Relaxed structures: Rb2NaRhCl6

Films of Rb2NaRhCl6 were cut with (10-10) or (11-20) faces. Each has the bulk's composition, and bare surfaces. Indices refer to the conventional cell of the ordered crystal (P-3m1). The in-plane lattice was held at the bulk's, and all atoms relaxed.

Rb2NaRhCl6 (P-3m1), relaxed in SG4 (VASP):
{"group": "P-3m1", "cell": {"a": 7.047, "c": 6.738}, "sites": [["Cl", "6i", 0.1555, 0.311, 0.2974], ["Na", "1a", 0, 0, 0], ["Rb", "2d", "1/3", "2/3", 0.6715], ["Rh", "1b", 0, 0, 0.5]]}

The (10-10) surface of Rb2NaRhCl6 (P-3m1), 12.0 Å film, relaxed in SG4 (VASP):
20
Lattice="7.0457 0 0 0 6.7384 0 0 0 23.0207" pbc="T T F"
Cl 3.523 1.98 6.515
Rb 0 2.15 6.731
Cl 1.857 4.685 7.505
Cl 5.189 4.685 7.505
Rh 3.523 3.329 8.429
Na 3.523 6.687 8.361
Cl 1.89 1.957 9.401
Cl 5.156 1.957 9.401
Cl 3.523 4.699 10.327
Rb 0 4.521 10.489
Rb 3.523 2.217 12.532
Cl 0 2.04 12.693
Cl 1.633 4.781 13.619
Cl 5.413 4.781 13.619
Rh 0 3.409 14.592
Na 0 0.051 14.659
Cl 1.666 2.053 15.516
Cl 5.38 2.053 15.516
Rb 3.523 4.588 16.289
Cl 0 4.758 16.506

The (11-20) surface of Rb2NaRhCl6 (P-3m1), 10.4 Å film, relaxed in HSE06 (VASP):
30
Lattice="12.3404 0 0 0 6.7168 0 0 0 23.2507" pbc="T T F"
Cl 7.193 2.049 6.478
Cl 5.147 4.667 6.478
Na 6.17 0 7.87
Rh 6.17 3.358 8.118
Cl 4.267 1.959 8.157
Cl 8.074 4.757 8.157
Rb 9.936 2.129 8.293
Rb 2.404 4.587 8.293
Cl 7.114 1.958 9.788
Cl 5.227 4.759 9.788
Cl 0.915 1.984 9.943
Cl 11.426 4.733 9.943
Na 0 0 11.625
Cl 10.415 2.015 11.625
Rb 4.261 2.085 11.625
Rh 0 3.358 11.625
Rb 8.079 4.631 11.625
Cl 1.925 4.702 11.625
Cl 0.915 1.984 13.308
Cl 11.426 4.733 13.308
Cl 7.114 1.958 13.463
Cl 5.227 4.759 13.463
Rb 9.936 2.129 14.957
Rb 2.404 4.587 14.957
Cl 4.267 1.959 15.094
Rh 6.17 3.358 15.133
Cl 8.074 4.757 15.094
Na 6.17 0 15.381
Cl 7.193 2.049 16.773
Cl 5.147 4.667 16.773

The (11-20) surface of Rb2NaRhCl6 (P-3m1), 10.4 Å film, relaxed in PBEsol (VASP):
30
Lattice="12.0415 0 0 0 6.6549 0 0 0 23.2507" pbc="T T F"
Cl 7.036 2.031 6.542
Cl 5.005 4.623 6.542
Na 6.021 0 7.938
Cl 4.124 1.943 8.22
Rh 6.021 3.327 8.184
Cl 7.917 4.712 8.22
Rb 9.72 2.102 8.349
Rb 2.321 4.552 8.349
Cl 6.952 1.935 9.844
Cl 5.089 4.72 9.844
Cl 0.91 1.966 9.948
Cl 11.132 4.689 9.948
Na 0 0 11.625
Cl 10.125 1.992 11.625
Rb 4.137 2.079 11.625
Rh 0 3.327 11.625
Rb 7.904 4.576 11.625
Cl 1.917 4.663 11.625
Cl 0.91 1.966 13.303
Cl 11.132 4.689 13.303
Cl 6.952 1.935 13.407
Cl 5.089 4.72 13.407
Rb 9.72 2.102 14.902
Rb 2.321 4.552 14.902
Cl 4.124 1.943 15.03
Cl 7.917 4.712 15.03
Rh 6.021 3.327 15.067
Na 6.021 0 15.312
Cl 7.036 2.031 16.709
Cl 5.005 4.623 16.709

The (11-20) surface of Rb2NaRhCl6 (P-3m1), 10.4 Å film, relaxed in r2SCAN (VASP):
30
Lattice="12.168 0 0 0 6.547 0 0 0 23.2507" pbc="T T F"
Cl 7.103 1.966 6.477
Cl 5.065 4.581 6.477
Na 6.084 0 7.93
Rh 6.084 3.273 8.137
Cl 4.148 1.89 8.177
Cl 8.02 4.657 8.177
Rb 9.825 1.96 8.307
Rb 2.343 4.587 8.307
Cl 7.023 1.866 9.827
Cl 5.145 4.681 9.827
Cl 0.93 1.905 9.925
Cl 11.238 4.642 9.925
Na 0 0 11.625
Cl 10.228 1.926 11.625
Rb 4.17 1.968 11.625
Rh 0 3.273 11.625
Cl 1.94 4.621 11.625
Rb 7.998 4.579 11.625
Cl 0.93 1.905 13.326
Cl 11.238 4.642 13.326
Cl 7.023 1.866 13.423
Cl 5.145 4.681 13.423
Rb 9.825 1.96 14.944
Rb 2.343 4.587 14.944
Cl 4.148 1.89 15.074
Rh 6.084 3.273 15.114
Cl 8.02 4.657 15.074
Na 6.084 0 15.321
Cl 7.103 1.966 16.774
Cl 5.065 4.581 16.774

The (11-20) surface of Rb2NaRhCl6 (P-3m1), 10.4 Å film, relaxed in SG4 (VASP):
30
Lattice="12.2035 0 0 0 6.7384 0 0 0 23.2507" pbc="T T F"
Cl 7.124 2.07 6.518
Cl 5.08 4.668 6.518
Na 6.102 0 7.887
Cl 4.216 1.972 8.191
Rh 6.102 3.369 8.155
Cl 7.987 4.767 8.191
Rb 9.827 2.18 8.326
Rb 2.377 4.559 8.326
Cl 7.04 1.979 9.811
Cl 5.164 4.76 9.811
Cl 0.904 2.001 9.952
Cl 11.299 4.738 9.952
Na 0 0 11.625
Cl 10.287 2.035 11.625
Rb 4.213 2.138 11.625
Rh 0 3.369 11.625
Rb 7.991 4.6 11.625
Cl 1.917 4.703 11.625
Cl 0.904 2.001 13.299
Cl 11.299 4.738 13.299
Cl 7.04 1.979 13.44
Cl 5.164 4.76 13.44
Rb 9.827 2.18 14.925
Rb 2.377 4.559 14.925
Cl 4.216 1.972 15.06
Rh 6.102 3.369 15.096
Cl 7.987 4.767 15.06
Na 6.102 0 15.364
Cl 7.124 2.07 16.733
Cl 5.08 4.668 16.733
